Relaxed surfaces of ZrCu2Al5 (I4/mmm)

Miller indices refer to the conventional cell with roughly a = 4.1 Å, c = 14.8 Å. A slab's termination, or an adsorbate's site, needn't be the most stable one. Unless it was free, the lattice is the bulk crystal's, which may come from another functional.

A (114) slab (25 Al, 10 Cu and 5 Zr atoms), relaxed in r2SCAN:
40
Lattice="5.7656 0 0 2.8828 9.2452 0 0 0 24.3602" pbc="T T F"
Al 1.384 1.251 7.458
Al 4.382 1.251 7.458
Al 2.883 3.762 7.492
Al 4.297 6.283 7.624
Al 7.235 6.283 7.624
Cu 2.883 8.297 7.641
Cu 5.766 8.492 7.693
Zr 5.766 3.759 7.79
Cu 5.766 6.593 9.726
Al 4.343 8.764 9.714
Al 7.188 8.764 9.714
Al 5.766 1.979 9.916
Cu 2.883 6.73 9.949
Zr 2.883 2.051 9.991
Al 1.432 4.575 10.062
Al 4.334 4.575 10.062
Cu 2.883 4.799 12.039
Al 4.331 6.968 11.964
Al 7.2 6.968 11.964
Al 2.883 0.256 12.18
Zr 5.766 0.256 12.18
Cu 5.766 4.959 12.321
Al 1.448 2.789 12.396
Al 4.317 2.789 12.396
Al 4.315 5.182 14.298
Al 7.216 5.182 14.298
Cu 5.766 3.028 14.411
Zr 5.766 7.706 14.369
Al 2.883 7.779 14.444
Al 1.46 0.994 14.646
Al 4.306 0.994 14.646
Cu 2.883 3.165 14.634
Zr 2.883 5.999 16.57
Cu 2.883 1.265 16.668
Cu 5.766 1.46 16.72
Al 1.414 3.475 16.736
Al 4.352 3.475 16.736
Al 5.766 5.995 16.868
Al 4.267 8.507 16.902
Al 7.265 8.507 16.902

A (101) slab (30 Al, 12 Cu and 6 Zr atoms), relaxed in r2SCAN:
48
Lattice="7.7808 0 0 2.1361 7.869 0 0 0 26.7713" pbc="T T F"
Al 1.762 5.863 7.652
Al 2.59 3.428 8.036
Al 3.713 7.544 8.036
Cu 3.516 1.165 8.501
Cu 4.419 5.142 8.559
Al 5.303 2.817 8.8
Al 6.336 6.706 8.779
Zr 6.703 0.253 9.469
Zr 7.789 4.268 9.464
Al 1.356 1.747 9.869
Al 2.476 5.669 10.176
Cu 3.243 3.316 10.476
Cu 4.319 7.313 10.49
Al 4.263 0.961 10.812
Al 5.312 4.895 10.823
Al 6.692 2.407 11.348
Al 7.727 6.355 11.388
Al 1.348 3.84 11.959
Al 2.44 7.806 11.992
Cu 2.392 1.477 12.392
Cu 3.474 5.386 12.491
Al 4.265 3.058 12.825
Al 5.317 7.018 12.836
Zr 5.645 0.58 13.386
Zr 6.713 4.514 13.386
Al 8.109 2.011 13.936
Al 9.161 5.971 13.946
Cu 2.17 3.643 14.28
Cu 3.253 7.551 14.38
Al 3.204 1.223 14.78
Al 4.297 5.189 14.812
Al 5.699 2.674 15.383
Al 6.733 6.622 15.424
Al 8.114 4.134 15.948
Al 7.027 0.199 15.96
Cu 1.326 1.716 16.281
Cu 2.402 5.712 16.295
Al 3.169 3.359 16.595
Al 4.289 7.282 16.903
Zr 4.586 0.907 17.302
Zr 5.636 4.761 17.307
Al 7.089 2.323 17.992
Al 8.122 6.212 17.972
Cu 1.225 3.887 18.212
Cu 9.91 7.864 18.27
Al 1.931 1.484 18.735
Al 3.054 5.6 18.736
Al 3.882 3.166 19.12

A (116) slab (60 Al, 24 Cu and 12 Zr atoms), relaxed in r2SCAN:
96
Lattice="5.7656 0 0 0 22.5411 0 0 0 26.0913" pbc="T T F"
Al 2.883 0.228 7.609
Zr 0 0.015 7.65
Al 1.426 2.509 8.031
Al 4.34 2.509 8.031
Al 1.484 13.832 8.176
Al 4.282 13.832 8.176
Cu 2.883 15.821 8.264
Cu 2.883 4.444 8.415
Cu 0 15.897 8.385
Cu 0 4.621 8.513
Al 1.481 17.897 8.543
Al 4.285 17.897 8.543
Al 1.501 6.597 8.659
Al 4.265 6.597 8.659
Al 0 20.184 9.117
Al 0 9.001 9.221
Zr 2.883 20.328 9.334
Zr 2.883 8.955 9.501
Al 1.448 11.411 9.782
Al 4.318 11.411 9.782
Al 1.417 0.23 10.04
Al 4.349 0.23 10.04
Cu 0 13.41 10.147
Cu 0 2.275 10.154
Cu 2.883 2.363 10.345
Cu 2.883 13.598 10.342
Al 1.43 15.676 10.439
Al 4.336 15.676 10.439
Al 1.433 4.413 10.533
Al 4.333 4.413 10.533
Al 2.883 18.075 11.075
Al 2.883 6.767 11.206
Zr 0 18.115 11.201
Zr 0 6.838 11.291
Al 1.455 20.537 11.824
Al 4.311 20.537 11.824
Al 1.45 9.278 11.933
Al 4.315 9.278 11.933
Cu 2.883 11.318 11.879
Cu 2.883 0.037 12.038
Cu 0 11.449 12.086
Cu 0 0.153 12.273
Al 1.452 13.46 12.339
Al 4.313 13.46 12.339
Al 1.443 2.198 12.379
Al 4.322 2.198 12.379
Al 0 15.901 13.006
Zr 2.883 15.915 12.98
Al 0 4.638 13.085
Zr 2.883 4.624 13.112
Al 1.443 18.341 13.712
Al 4.322 18.341 13.712
Al 1.452 7.079 13.753
Al 4.313 7.079 13.753
Cu 0 20.387 13.818
Cu 0 9.09 14.006
Cu 2.883 20.502 14.053
Cu 2.883 9.221 14.213
Al 1.45 11.261 14.158
Al 4.315 11.261 14.158
Al 1.455 0.002 14.267
Al 4.311 0.002 14.267
Zr 0 13.701 14.801
Zr 0 2.424 14.89
Al 2.883 13.772 14.885
Al 2.883 2.464 15.016
Al 1.433 16.126 15.559
Al 4.333 16.126 15.559
Al 1.43 4.863 15.652
Al 4.336 4.863 15.652
Cu 2.883 6.941 15.749
Cu 2.883 18.176 15.746
Cu 0 7.129 15.944
Cu 0 18.265 15.937
Al 1.417 20.31 16.051
Al 4.349 20.31 16.051
Al 1.448 9.128 16.31
Al 4.318 9.128 16.31
Zr 2.883 11.584 16.59
Zr 2.883 0.211 16.757
Al 0 11.538 16.87
Al 0 0.355 16.974
Al 1.501 13.942 17.432
Al 4.265 13.942 17.432
Al 1.481 2.642 17.549
Al 4.285 2.642 17.549
Cu 0 15.918 17.578
Cu 0 4.642 17.706
Cu 2.883 16.095 17.676
Cu 2.883 4.718 17.827
Al 1.484 6.707 17.915
Al 4.282 6.707 17.915
Al 1.426 18.031 18.06
Al 4.34 18.031 18.06
Zr 0 20.524 18.441
Al 2.883 20.312 18.483

A (112) slab (40 Al, 16 Cu and 8 Zr atoms), relaxed in r2SCAN:
64
Lattice="5.7656 0 0 0 15.5617 0 0 0 25.7105" pbc="T T F"
Al 2.883 15.257 7.423
Zr 0 15.416 7.606
Al 1.376 5.185 8.138
Al 4.39 5.185 8.138
Al 1.381 12.993 8.118
Al 4.384 12.993 8.118
Cu 0 3.139 8.69
Cu 2.883 3.358 8.887
Cu 0 11.003 8.882
Cu 2.883 11.169 8.926
Al 1.434 1.335 9.509
Al 4.332 1.335 9.509
Al 1.419 9.121 9.481
Al 4.346 9.121 9.481
Al 0 6.75 9.958
Zr 2.883 6.672 10.179
Al 0 14.41 10.217
Zr 2.883 14.467 10.308
Al 1.429 4.199 10.705
Al 4.336 4.199 10.705
Al 1.451 12.009 10.774
Al 4.314 12.009 10.774
Cu 2.883 2.126 11.379
Cu 2.883 9.958 11.422
Cu 0 2.351 11.58
Cu 0 10.173 11.626
Al 1.442 8.115 12.226
Al 4.323 8.115 12.226
Al 1.448 0.325 12.314
Al 4.317 0.325 12.314
Zr 0 5.649 12.801
Al 2.883 5.642 12.798
Zr 0 13.422 12.909
Al 2.883 13.428 12.913
Al 1.448 3.183 13.396
Al 4.317 3.183 13.396
Al 1.442 10.956 13.485
Al 4.323 10.956 13.485
Cu 0 1.158 14.13
Cu 0 8.898 14.085
Cu 2.883 1.383 14.331
Cu 2.883 9.112 14.289
Al 1.451 7.062 14.937
Al 4.314 7.062 14.937
Al 1.429 14.872 15.006
Al 4.336 14.872 15.006
Zr 2.883 4.603 15.403
Al 0 4.66 15.493
Zr 2.883 12.399 15.532
Al 0 12.32 15.753
Al 1.434 2.173 16.201
Al 4.332 2.173 16.201
Al 1.419 9.949 16.229
Al 4.346 9.949 16.229
Cu 2.883 0.151 16.823
Cu 2.883 7.901 16.784
Cu 0 8.067 16.828
Cu 0 0.369 17.02
Al 1.381 6.077 17.593
Al 4.384 6.077 17.593
Al 1.376 13.886 17.573
Al 4.39 13.886 17.573
Zr 0 3.654 18.104
Al 2.883 3.813 18.288
